Relaxed structures: P42/mnm CrO2(100) on I41md NbP(001)

5 cells of CrO2(100) on 6 of NbP(001), with [012] along [2-10]; the film is strained by +2.3% and +1.5% in the plane and −2.1% along its normal. The learned potential PET-MAD placed the film on the substrate, for up to three pairs of terminations. DFT then relaxed up to 6 Å on each side of the interface, with the rest of the substrate held and the rest of the film rigid, and the same atoms of each slab alone.

The interface (30 Cr, 30 Nb, 60 O and 30 P atoms), relaxed in r2SCAN+rVV10:
150
Lattice="3.3343 6.6686 0 -6.6686 6.6686 0 0 0 40.32" pbc="T T F"
P -1.666 4.993 6.945
P 1.668 4.993 6.945
P -5.001 8.327 6.945
P -1.666 8.327 6.945
P 1.668 8.327 6.945
P -1.667 11.662 6.945
Nb 0.003 3.326 7.828
Nb -3.331 6.66 7.828
Nb 0.003 6.66 7.828
Nb -3.331 9.994 7.828
Nb 0.003 9.994 7.828
Nb -3.331 13.329 7.828
P 0.002 1.66 9.764
P -3.333 4.994 9.764
P 0.002 4.994 9.764
P -3.333 8.328 9.764
P 0.002 8.328 9.764
P -3.333 11.663 9.764
Nb -1.666 3.328 10.73
Nb -5 6.662 10.73
Nb -1.666 6.662 10.73
Nb 1.668 6.662 10.73
Nb -5 9.997 10.73
Nb -1.666 9.997 10.73
P 0 0 12.62
P -3.334 3.334 12.62
P 0 3.334 12.62
P -3.334 6.669 12.62
P 0 6.669 12.62
P -3.334 10.003 12.62
Nb -1.667 1.667 13.563
Nb -5.002 5.001 13.563
Nb -1.667 5.002 13.563
Nb 1.667 5.002 13.563
Nb -5.002 8.336 13.563
Nb -1.667 8.336 13.563
P -1.675 3.348 15.463
P -4.991 6.664 15.475
P -1.68 6.677 15.461
P 1.676 6.651 15.461
P -4.988 9.997 15.461
P -1.663 10.001 15.474
Nb 0.009 1.662 16.391
Nb -3.341 5.01 16.434
Nb -0.008 5.006 16.396
Nb -0.001 8.336 16.409
Nb -3.313 11.654 16.42
Nb -3.33 8.335 16.468
P -1.633 1.676 18.254
P 1.649 4.881 18.276
P -1.662 5.163 18.309
P -5.096 8.311 18.323
P -1.591 8.336 18.343
P -1.655 11.611 18.426
Nb 0.131 6.628 19.245
Nb -3.187 3.384 19.302
Nb -0.142 3.428 19.324
Nb 3.259 6.566 19.287
Nb -3.394 9.902 19.258
Nb -3.358 6.774 19.382
O 1.672 6.457 20.649
O -1.473 3.614 20.734
O -3.29 8.332 20.75
O -5.817 6.941 20.974
O -0.583 9.517 21.013
Cr -4.873 8.309 22.039
Cr -2.898 4.167 22.057
Cr -2.204 9.603 22.111
Cr -0.267 5.733 22.187
Cr 2.501 7.005 22.202
O -2.01 5.783 22.599
O 0.007 1.804 22.744
O -3.96 9.83 22.686
O -1.303 11.117 22.727
O 0.708 7.135 22.82
O 0.402 4.362 23.095
O -4.274 7.064 23.234
O -1.605 8.351 23.249
O -3.626 12.395 23.222
O -2.297 3.059 23.327
Cr -0.587 2.99 24.203
Cr 2.09 4.291 24.176
Cr -5.211 5.625 24.168
Cr -2.597 6.979 24.18
Cr 0.085 8.31 24.239
O -1.513 1.528 25.015
O 1.145 2.848 24.964
O -3.501 5.515 24.972
O -0.861 6.838 24.984
O -2.843 10.849 24.969
O -1.175 4.211 25.441
O 1.472 5.529 25.422
O -5.855 6.855 25.426
O -3.19 8.196 25.431
O -0.529 9.526 25.457
Cr -2.902 4.3 26.323
Cr -0.231 5.631 26.318
Cr 2.437 6.954 26.31
Cr -4.911 8.29 26.309
Cr -2.245 9.632 26.316
O 0.037 1.743 27.147
O -1.964 5.745 27.147
O 0.703 7.078 27.147
O -3.965 9.746 27.147
O -1.297 11.079 27.147
O -2.297 3.077 27.601
O 0.37 4.411 27.601
O -4.298 7.078 27.601
O -1.631 8.412 27.601
O -3.631 12.413 27.601
Cr -0.569 2.954 28.452
Cr 2.099 4.288 28.452
Cr -5.237 5.622 28.452
Cr -2.569 6.955 28.452
Cr 0.098 8.289 28.452
O 1.16 2.831 29.303
O -3.508 5.499 29.303
O -0.841 6.833 29.303
O 1.827 8.166 29.303
O -2.841 10.834 29.303
O -1.174 4.165 29.757
O 1.493 5.499 29.757
O -5.842 6.833 29.757
O -3.175 8.166 29.757
O -0.507 9.5 29.757
Cr -2.903 4.288 30.608
Cr -0.235 5.622 30.608
Cr 2.432 6.955 30.608
Cr -4.903 8.289 30.608
Cr -2.236 9.623 30.608
O 0.037 1.743 31.459
O -1.964 5.745 31.459
O 0.703 7.078 31.459
O -3.965 9.746 31.459
O -1.297 11.079 31.459
O -2.297 3.077 31.913
O 0.37 4.411 31.913
O -4.298 7.078 31.913
O -1.631 8.412 31.913
O -3.631 12.413 31.913
Cr -0.569 2.954 32.764
Cr 2.099 4.288 32.764
Cr -5.237 5.622 32.764
Cr -2.569 6.955 32.764
Cr 0.098 8.289 32.764
O 1.16 2.831 33.616
O -3.508 5.499 33.616
O -0.841 6.833 33.616
O 1.827 8.166 33.616
O -2.841 10.834 33.616

The strained slab of P42/mnm CrO2(100) alone (30 Cr and 60 O atoms), relaxed in r2SCAN+rVV10:
90
Lattice="3.3343 6.6686 0 -6.6686 6.6686 0 0 0 25.6" pbc="T T F"
O -1.392 4.491 6.54
O 1.278 5.825 6.54
O -6.06 7.158 6.54
O -3.39 8.494 6.539
O -0.723 9.825 6.54
Cr -2.938 4.275 7.457
Cr -0.271 5.61 7.458
Cr 2.397 6.941 7.456
Cr -4.94 8.278 7.458
Cr -2.271 9.61 7.456
O -0.087 1.913 8.203
O -2.087 5.914 8.204
O 0.581 7.249 8.203
O -4.087 9.916 8.204
O -1.42 11.25 8.203
O -2.385 3.176 8.717
O 0.282 4.51 8.717
O -4.386 7.177 8.717
O -1.718 8.511 8.717
O -3.719 12.512 8.717
Cr -0.645 3.024 9.594
Cr 2.022 4.358 9.594
Cr -5.313 5.691 9.593
Cr -2.646 7.025 9.594
Cr 0.022 8.359 9.594
O -1.588 1.589 10.411
O 1.079 2.922 10.41
O -3.589 5.59 10.41
O -0.921 6.924 10.41
O -2.922 10.925 10.41
O -1.258 4.256 10.874
O 1.409 5.589 10.874
O -5.926 6.923 10.874
O -3.259 8.257 10.874
O -0.591 9.59 10.875
Cr -2.978 4.358 11.738
Cr -0.311 5.692 11.738
Cr 2.357 7.026 11.738
Cr -4.979 8.359 11.738
Cr -2.311 9.693 11.738
O -0.037 1.811 12.573
O -2.038 5.812 12.573
O 0.629 7.146 12.573
O -4.039 9.813 12.573
O -1.371 11.147 12.573
O -2.371 3.145 13.027
O 0.296 4.479 13.027
O -4.372 7.146 13.027
O -1.705 8.48 13.027
O -3.705 12.481 13.027
Cr -0.643 3.022 13.878
Cr 2.025 4.356 13.878
Cr -5.311 5.689 13.878
Cr -2.643 7.023 13.878
Cr 0.024 8.357 13.878
O 1.086 2.899 14.729
O -3.582 5.567 14.729
O -0.915 6.9 14.729
O 1.752 8.234 14.729
O -2.916 10.902 14.729
O -1.248 4.233 15.183
O 1.419 5.567 15.183
O -5.916 6.9 15.183
O -3.249 8.234 15.183
O -0.581 9.568 15.183
Cr -2.977 4.356 16.035
Cr -0.309 5.689 16.035
Cr 2.358 7.023 16.035
Cr -4.978 8.357 16.035
Cr -2.31 9.691 16.035
O -0.037 1.811 16.886
O -2.038 5.812 16.886
O 0.629 7.146 16.886
O -4.039 9.813 16.886
O -1.371 11.147 16.886
O -2.371 3.145 17.34
O 0.296 4.479 17.34
O -4.372 7.146 17.34
O -1.705 8.48 17.34
O -3.705 12.481 17.34
Cr -0.643 3.022 18.191
Cr 2.025 4.356 18.191
Cr -5.311 5.689 18.191
Cr -2.643 7.023 18.191
Cr 0.024 8.357 18.191
O 1.086 2.899 19.042
O -3.582 5.567 19.042
O -0.915 6.9 19.042
O 1.752 8.234 19.042
O -2.916 10.902 19.042
